Relaxed structures: Fm-3m LiF(100) on Pm-3m KZnF3(100)

2 cells of LiF(100) on 1 of KZnF3(100), with [010] along [010]; the film is strained by +1.7% and +1.7% in the plane and −0.9% along its normal. The learned potential PET-MAD placed the film on the substrate, for up to three pairs of terminations. DFT then relaxed up to 6 Å on each side of the interface, with the rest of the substrate held and the rest of the film rigid, and the same atoms of each slab alone.

The interface (33 F, 5 K, 18 Li and 5 Zn atoms), relaxed in r2SCAN+rVV10:
61
Lattice="4.0344 0 0 0 4.0344 0 0 0 50.4" pbc="T T F"
F 2.012 2.016 7.186
K 4.032 4.032 7.354
F 2.014 0 9.222
Zn 2.014 2.017 9.179
F 4.032 2.014 9.222
F 2.016 2.016 11.208
K 4.033 4.03 11.245
F 2.017 0 13.224
F 0 2.017 13.224
Zn 2.017 2.017 13.224
K 0 0 15.241
F 2.017 2.017 15.241
F 2.017 0 17.259
F 0 2.017 17.259
Zn 2.017 2.017 17.259
K 0 0 19.276
F 2.017 2.017 19.276
F 2.017 0.001 21.294
F 0.001 2.018 21.293
Zn 2.018 2.018 21.285
F 2.018 2.02 23.296
K 0.002 0.002 23.352
F 2.018 0.004 25.343
F 0.001 2.022 25.343
Zn 2.018 2.021 25.279
F 2.018 2.023 27.341
Li 2.016 0.005 27.397
Li 4.033 2.024 27.397
F 0.001 0.005 27.492
F 2.018 0.006 29.392
Li 4.034 0.006 29.379
F 0 2.023 29.392
Li 2.018 2.022 29.424
F 0.001 0.007 31.367
Li 2.014 0.005 31.365
F 2.017 2.024 31.367
Li 4.033 2.023 31.364
Li 0 0.007 33.336
F 2.017 0.007 33.336
F 0 2.024 33.336
Li 2.017 2.024 33.336
F 0 0.007 35.302
Li 2.017 0.007 35.302
Li 0 2.024 35.302
F 2.017 2.024 35.302
Li 0 0.007 37.268
F 2.017 0.007 37.268
F 0 2.024 37.268
Li 2.017 2.024 37.268
F 0 0.007 39.234
Li 2.017 0.007 39.234
Li 0 2.024 39.234
F 2.017 2.024 39.234
Li 0.006 0.009 41.214
F 2.018 0.007 41.202
F 0.001 2.024 41.202
Li 2.023 2.026 41.214
Li 2.02 0.005 43.13
Li 0.002 2.023 43.13
F 0.002 0.008 43.21
F 2.02 2.025 43.21

The strained slab of Fm-3m LiF(100) alone (18 F and 18 Li atoms), relaxed in r2SCAN+rVV10:
36
Lattice="4.0344 0 0 0 4.0344 0 0 0 30.24" pbc="T T F"
F 0.001 0.008 7.225
F 2.018 2.025 7.225
Li 2.017 0.006 7.285
Li 0.001 2.024 7.284
Li 0 0.006 9.204
F 2.018 0.008 9.217
F 0 2.025 9.217
Li 2.018 2.022 9.206
Li 2.016 0.007 11.185
F 4.034 0.009 11.184
F 2.017 2.025 11.184
Li 4.032 2.023 11.184
F 2.016 0.009 13.154
Li 4.033 0.009 13.154
Li 2.016 2.026 13.154
F 4.033 2.026 13.154
Li 2.016 0.009 15.12
F 4.033 0.009 15.12
F 2.016 2.026 15.12
Li 4.033 2.026 15.12
F 2.016 0.009 17.086
Li 4.033 0.009 17.086
Li 2.016 2.026 17.086
F 4.033 2.026 17.086
Li 2.016 0.009 19.052
F 4.033 0.009 19.052
F 2.016 2.026 19.052
Li 4.033 2.026 19.052
Li 0.005 0.011 21.033
F 2.017 0.009 21.021
Li 2.022 2.028 21.033
F 4.034 2.026 21.021
Li 2.018 0.008 22.948
Li 0.001 2.025 22.948
F 0.001 0.01 23.028
F 2.018 2.027 23.028

The interface (33 F, 5 K, 18 Li and 5 Zn atoms), relaxed in r2SCAN+rVV10:
61
Lattice="4.0344 0 0 0 4.0344 0 0 0 50.4" pbc="T T F"
Zn 2.01 2.018 7.149
F 4.028 2.02 7.083
F 2.008 4.033 7.081
F 2.013 2.017 9.136
K 4.029 4.034 9.068
F 2.013 0.002 11.147
F 4.03 2.017 11.146
Zn 2.013 2.019 11.15
K 0 0 13.161
F 2.017 2.017 13.161
F 2.017 0 15.178
F 0 2.017 15.178
Zn 2.017 2.017 15.178
K 0 0 17.195
F 2.017 2.017 17.195
F 2.017 0 19.212
F 0 2.017 19.212
Zn 2.017 2.017 19.212
F 2.02 2.014 21.221
K 0.004 4.031 21.193
F 0.007 2.012 23.204
F 2.022 4.028 23.204
Zn 2.023 2.011 23.251
K 0.002 4.033 25.075
F 2.032 2.004 25.248
Li 2.052 1.99 27.219
F 0.036 1.988 27.467
F 2.057 4.008 27.468
Li 0.047 4 27.752
Li 0.037 1.986 29.498
F 2.056 1.988 29.497
F 0.04 4.004 29.547
Li 2.058 4.004 29.499
F 0.04 1.987 31.48
Li 2.057 1.986 31.465
Li 0.039 4.003 31.5
F 2.057 4.004 31.48
Li 0.04 1.986 33.452
F 2.057 1.986 33.452
F 0.04 4.004 33.452
Li 2.057 4.004 33.452
F 0.04 1.986 35.418
Li 2.057 1.986 35.418
Li 0.04 4.004 35.418
F 2.057 4.004 35.418
Li 0.04 1.986 37.384
F 2.057 1.986 37.384
F 0.04 4.004 37.384
Li 2.057 4.004 37.384
F 0.04 1.986 39.35
Li 2.057 1.986 39.35
Li 0.04 4.004 39.35
F 2.057 4.004 39.35
Li 0.046 1.988 41.33
F 2.058 1.986 41.318
F 0.041 4.003 41.318
Li 2.064 4.005 41.33
Li 2.06 1.985 43.246
Li 0.043 4.002 43.246
F 0.043 1.987 43.326
F 2.06 4.004 43.326
